Relaxed structures: P4/nmm SnO(001) on Fm-3m K2O(110)

6 cells of SnO(001) on 3 of K2O(110), with [100] along [1-1-2]; the film is strained by +2.1% and −3.7% in the plane and +1.1% along its normal. The learned potential PET-MAD placed the film on the substrate, for up to three pairs of terminations. DFT then relaxed up to 6 Å on each side of the interface, with the rest of the substrate held and the rest of the film rigid, and the same atoms of each slab alone.

The interface (54 K, 87 O and 60 Sn atoms), relaxed in r2SCAN+rVV10:
201
Lattice="4.477 6.3315 0 -8.9541 6.3315 0 0 0 57.6" pbc="T T F"
K -6.712 4.839 7.236
K -2.235 4.839 7.236
K 2.242 4.839 7.236
K -6.715 7.825 7.238
K -2.237 7.825 7.238
K 2.24 7.825 7.238
O -4.48 6.33 7.515
O -0.002 6.33 7.515
O 4.475 6.33 7.515
O -2.243 3.165 9.429
O 2.234 3.165 9.429
O -2.243 9.497 9.429
K -0.002 1.598 9.562
K -4.476 4.733 9.566
K 0.001 4.733 9.566
K -4.479 7.929 9.562
K -0.002 7.929 9.562
K -4.476 11.064 9.566
O 0 0 11.778
K -2.239 1.583 11.778
K -6.716 4.749 11.778
K -2.239 4.749 11.778
K 2.239 4.749 11.778
O -4.477 6.332 11.778
O 0 6.332 11.778
K -6.716 7.914 11.778
K -2.239 7.914 11.778
K 0 1.583 14.016
O -2.239 3.166 14.016
O 2.239 3.166 14.016
K -4.477 4.749 14.016
K 0 4.749 14.016
K -4.477 7.914 14.016
K 0 7.914 14.016
O -2.239 9.497 14.016
K -4.477 11.08 14.016
O 0 0 16.255
K -2.239 1.583 16.255
K -6.716 4.749 16.255
K -2.239 4.749 16.255
K 2.239 4.749 16.255
O -4.477 6.332 16.255
O 0 6.332 16.255
K -6.716 7.914 16.255
K -2.239 7.914 16.255
K 0 1.583 18.493
O -2.239 3.166 18.493
O 2.239 3.166 18.493
K -4.477 4.749 18.493
K 0 4.749 18.493
K -4.477 7.914 18.493
K 0 7.914 18.493
O -2.239 9.497 18.493
K -4.477 11.08 18.493
K -2.226 4.744 20.731
K 2.232 4.744 20.736
O -4.473 6.319 20.68
O 0.005 6.319 20.689
K -6.713 7.899 20.737
K -2.238 7.897 20.737
K -2.228 11.071 20.727
O -4.473 12.656 20.683
K 2.248 7.901 20.751
K 0.033 1.599 22.95
K -4.445 4.707 22.91
K -0.009 4.713 22.948
K -4.486 7.92 22.935
K 0.001 7.921 22.939
K -4.467 11.04 22.895
O -2.228 3.151 23.049
O -6.703 9.484 23.038
O -2.231 9.468 23.004
O -8.911 6.307 24.955
O -4.456 6.306 24.959
O 0.016 6.322 24.985
K -6.693 4.801 25.119
K 2.279 4.821 25.166
K 2.242 7.82 25.247
K -2.253 4.805 25.274
K -2.249 7.818 25.256
K -6.68 7.803 25.351
Sn -0.725 1.097 28.581
Sn -3.687 3.197 28.618
Sn 1.525 4.224 28.618
Sn -6.684 5.296 28.599
Sn -1.474 6.364 28.569
Sn -4.441 8.487 28.612
O 0.41 2.671 29.725
O -2.583 4.783 29.716
O 2.632 5.829 29.67
O -5.575 6.882 29.667
O -0.347 7.935 29.666
O -3.318 10.071 29.739
O -5.178 4.239 29.806
O 0.026 5.299 29.756
O -8.191 6.371 29.772
O -2.973 7.436 29.826
O -2.22 2.151 29.86
O -5.93 9.522 29.852
Sn -1.091 3.733 30.936
Sn -4.076 5.84 30.92
Sn 1.14 6.881 30.904
Sn -7.06 7.931 30.925
Sn -1.83 8.993 30.93
Sn -4.823 11.127 30.927
Sn -0.717 1.087 33.423
Sn -3.702 3.197 33.423
Sn 1.521 4.252 33.423
Sn -6.687 5.308 33.423
Sn -1.463 6.363 33.423
Sn -4.448 8.473 33.423
O 0.401 2.668 34.532
O -2.584 4.779 34.532
O 2.64 5.834 34.532
O -5.568 6.889 34.532
O -0.345 7.944 34.532
O -3.33 10.055 34.532
O -2.21 2.141 34.636
O -5.195 4.252 34.636
O 0.028 5.307 34.636
O -8.18 6.362 34.636
O -2.956 7.417 34.636
O -5.941 9.528 34.636
Sn -1.091 3.724 35.746
Sn -4.075 5.835 35.746
Sn 1.148 6.89 35.746
Sn -7.06 7.946 35.746
Sn -1.837 9.001 35.746
Sn -4.821 11.111 35.746
Sn -0.717 1.087 38.246
Sn -3.702 3.197 38.246
Sn 1.521 4.252 38.246
Sn -6.687 5.308 38.246
Sn -1.463 6.363 38.246
Sn -4.448 8.473 38.246
O 0.401 2.668 39.355
O -2.584 4.779 39.355
O 2.64 5.834 39.355
O -5.568 6.889 39.355
O -0.345 7.944 39.355
O -3.33 10.055 39.355
O -2.21 2.141 39.459
O -5.195 4.252 39.459
O 0.028 5.307 39.459
O -8.18 6.362 39.459
O -2.956 7.417 39.459
O -5.941 9.528 39.459
Sn -1.091 3.724 40.569
Sn -4.075 5.835 40.569
Sn 1.148 6.89 40.569
Sn -7.06 7.946 40.569
Sn -1.837 9.001 40.569
Sn -4.821 11.111 40.569
Sn -0.717 1.087 43.069
Sn -3.702 3.197 43.069
Sn 1.521 4.252 43.069
Sn -6.687 5.308 43.069
Sn -1.463 6.363 43.069
Sn -4.448 8.473 43.069
O 0.401 2.668 44.178
O -2.584 4.779 44.178
O 2.64 5.834 44.178
O -5.568 6.889 44.178
O -0.345 7.944 44.178
O -3.33 10.055 44.178
O -2.21 2.141 44.282
O -5.195 4.252 44.282
O 0.028 5.307 44.282
O -8.18 6.362 44.282
O -2.956 7.417 44.282
O -5.941 9.528 44.282
Sn -1.091 3.724 45.392
Sn -4.075 5.835 45.392
Sn 1.148 6.89 45.392
Sn -7.06 7.946 45.392
Sn -1.837 9.001 45.392
Sn -4.821 11.111 45.392
Sn -0.718 1.095 47.994
Sn -3.703 3.206 47.994
Sn 1.521 4.261 47.994
Sn -6.687 5.316 47.994
Sn -1.464 6.372 47.994
Sn -4.449 8.482 47.994
O 0.399 2.678 49.099
O -2.585 4.789 49.099
O 2.638 5.844 49.099
O -5.57 6.899 49.099
O -0.347 7.955 49.099
O -3.331 10.065 49.099
O -2.211 2.15 49.214
O -5.196 4.26 49.214
O 0.028 5.315 49.214
O -8.18 6.371 49.214
O -2.957 7.426 49.214
O -5.942 9.536 49.214
Sn -1.092 3.734 50.329
Sn -4.076 5.844 50.329
Sn 1.147 6.899 50.329
Sn -7.061 7.955 50.329
Sn -1.838 9.01 50.329
Sn -4.823 11.12 50.329

The strained slab of P4/nmm SnO(001) alone (60 O and 60 Sn atoms), relaxed in r2SCAN+rVV10:
120
Lattice="4.477 6.3315 0 -8.9541 6.3315 0 0 0 35.84" pbc="T T F"
Sn -0.7 1.072 7.039
Sn -3.684 3.182 7.038
Sn 1.539 4.238 7.038
Sn -6.669 5.292 7.038
Sn -1.446 6.347 7.037
Sn -4.431 8.458 7.038
O 0.419 2.655 8.148
O -2.565 4.765 8.148
O 2.658 5.82 8.148
O -5.55 6.875 8.148
O -0.327 7.93 8.147
O -3.312 10.04 8.148
O -2.192 2.127 8.261
O -5.177 4.236 8.261
O 0.045 5.293 8.261
O -8.162 6.347 8.261
O -2.939 7.402 8.261
O -5.924 9.513 8.261
Sn -1.073 3.709 9.367
Sn -4.058 5.819 9.367
Sn 1.166 6.875 9.367
Sn -7.043 7.93 9.367
Sn -1.82 8.985 9.367
Sn -4.804 11.095 9.366
Sn -0.699 1.065 11.945
Sn -3.683 3.175 11.945
Sn 1.54 4.23 11.945
Sn -6.668 5.286 11.945
Sn -1.445 6.341 11.945
Sn -4.43 8.451 11.945
O 0.42 2.647 13.055
O -2.565 4.757 13.055
O 2.658 5.812 13.055
O -5.55 6.867 13.055
O -0.327 7.923 13.055
O -3.311 10.033 13.055
O -2.192 2.119 13.159
O -5.176 4.23 13.159
O 0.047 5.285 13.159
O -8.161 6.34 13.159
O -2.938 7.396 13.159
O -5.923 9.506 13.159
Sn -1.072 3.703 14.268
Sn -4.057 5.813 14.268
Sn 1.166 6.868 14.268
Sn -7.041 7.924 14.268
Sn -1.818 8.979 14.268
Sn -4.803 11.089 14.268
Sn -0.699 1.065 16.768
Sn -3.683 3.175 16.768
Sn 1.54 4.23 16.768
Sn -6.668 5.286 16.768
Sn -1.445 6.341 16.768
Sn -4.43 8.451 16.768
O 0.42 2.647 17.878
O -2.565 4.757 17.878
O 2.658 5.812 17.878
O -5.55 6.867 17.878
O -0.327 7.923 17.878
O -3.311 10.033 17.878
O -2.192 2.119 17.982
O -5.176 4.23 17.982
O 0.047 5.285 17.982
O -8.161 6.34 17.982
O -2.938 7.396 17.982
O -5.923 9.506 17.982
Sn -1.072 3.703 19.091
Sn -4.057 5.813 19.091
Sn 1.166 6.868 19.091
Sn -7.041 7.924 19.091
Sn -1.818 8.979 19.091
Sn -4.803 11.089 19.091
Sn -0.699 1.065 21.591
Sn -3.683 3.175 21.591
Sn 1.54 4.23 21.591
Sn -6.668 5.286 21.591
Sn -1.445 6.341 21.591
Sn -4.43 8.451 21.591
O 0.42 2.647 22.701
O -2.565 4.757 22.701
O 2.658 5.812 22.701
O -5.55 6.867 22.701
O -0.327 7.923 22.701
O -3.311 10.033 22.701
O -2.192 2.119 22.805
O -5.176 4.23 22.805
O 0.047 5.285 22.805
O -8.161 6.34 22.805
O -2.938 7.396 22.805
O -5.923 9.506 22.805
Sn -1.072 3.703 23.914
Sn -4.057 5.813 23.914
Sn 1.166 6.868 23.914
Sn -7.041 7.924 23.914
Sn -1.818 8.979 23.914
Sn -4.803 11.089 23.914
Sn -0.699 1.073 26.516
Sn -3.684 3.184 26.516
Sn 1.539 4.239 26.516
Sn -6.669 5.295 26.516
Sn -1.446 6.35 26.516
Sn -4.43 8.46 26.516
O 0.418 2.657 27.622
O -2.567 4.767 27.622
O 2.657 5.822 27.622
O -5.551 6.878 27.622
O -0.328 7.933 27.622
O -3.313 10.043 27.622
O -2.192 2.128 27.736
O -5.177 4.238 27.736
O 0.046 5.294 27.736
O -8.162 6.349 27.736
O -2.939 7.404 27.736
O -5.923 9.515 27.736
Sn -1.073 3.712 28.852
Sn -4.058 5.822 28.852
Sn 1.165 6.878 28.852
Sn -7.043 7.933 28.852
Sn -1.819 8.988 28.852
Sn -4.804 11.099 28.852
